Relaxed structures: Pm-3m Ti3AlC(100) on Fm-3m Ag(100)

1 cell of Ti3AlC(100) on 2 of Ag(100), with [001] along [001]; the film is strained by −1.9% and −1.9% in the plane and +1.5% along its normal. The learned potential PET-MAD placed the film on the substrate, for up to three pairs of terminations. DFT then relaxed up to 6 Å on each side of the interface, with the rest of the substrate held and the rest of the film rigid, and the same atoms of each slab alone.

The strained slab of Pm-3m Ti3AlC(100) alone (3 Al, 3 C and 9 Ti atoms), relaxed in r2SCAN+rVV10:
15
Lattice="2.8869 2.8869 0 -2.8869 2.8869 0 0 0 24" pbc="T T F"
Al -1.443 4.323 6.743
Ti 1.444 4.323 6.659
Ti 0 2.879 8.72
C 1.444 4.322 8.73
Ti 0.001 5.766 8.72
Al -1.443 4.322 10.836
Ti 1.445 4.322 10.823
Ti 0 2.878 12.93
C 1.443 4.322 12.935
Ti 0.001 5.767 12.931
Ti 1.445 4.323 15.02
Al -1.442 4.324 15.052
Ti 0.002 2.88 16.985
Ti 0.003 5.766 16.985
C 1.446 4.324 17.299

The interface (12 Ag, 3 Al, 3 C and 9 Ti atoms), relaxed in r2SCAN+rVV10:
27
Lattice="2.8869 2.8869 0 -2.8869 2.8869 0 0 0 35.84" pbc="T T F"
Ag 1.441 1.445 6.542
Ag 1.441 4.332 6.542
Ag -0.002 2.887 8.55
Ag 2.885 2.887 8.55
Ag -1.443 1.445 10.596
Ag 1.444 1.445 10.596
Ag 0.002 0.002 12.622
Ag 0.002 2.889 12.634
Ag -1.44 1.445 14.654
Ag -1.44 4.332 14.654
Ag 0.004 2.888 16.623
Ag -2.883 2.888 16.756
Ti -1.438 1.445 18.832
Ti -1.438 4.331 18.834
C 0.005 2.888 18.881
Al -2.882 2.888 20.956
Ti 0.005 2.888 21
Ti -1.438 1.444 23.094
C 0.005 2.888 23.081
Ti -1.438 4.332 23.094
Al -2.883 2.889 25.172
Ti 0.007 2.888 25.185
Ti -1.44 1.443 27.277
C 0.003 2.886 27.28
Ti -1.437 4.333 27.279
Al -2.881 2.891 29.264
Ti 0.004 2.891 29.323

The strained slab of Pm-3m Ti3AlC(100) alone (3 Al, 3 C and 9 Ti atoms), relaxed in r2SCAN+rVV10:
15
Lattice="2.8869 2.8869 0 -2.8869 2.8869 0 0 0 24" pbc="T T F"
C 0.01 2.888 6.677
Ti -1.433 1.444 6.977
Ti -1.433 4.331 6.977
Al -2.877 2.887 8.936
Ti 0.011 2.888 8.947
Ti -1.433 1.444 11.05
C 0.01 2.887 11.049
Ti -1.433 4.331 11.05
Al -2.877 2.888 13.146
Ti 0.012 2.887 13.16
Ti -1.435 1.443 15.252
C 0.008 2.886 15.254
Ti -1.432 4.333 15.253
Al -2.875 2.89 17.239
Ti 0.01 2.891 17.298
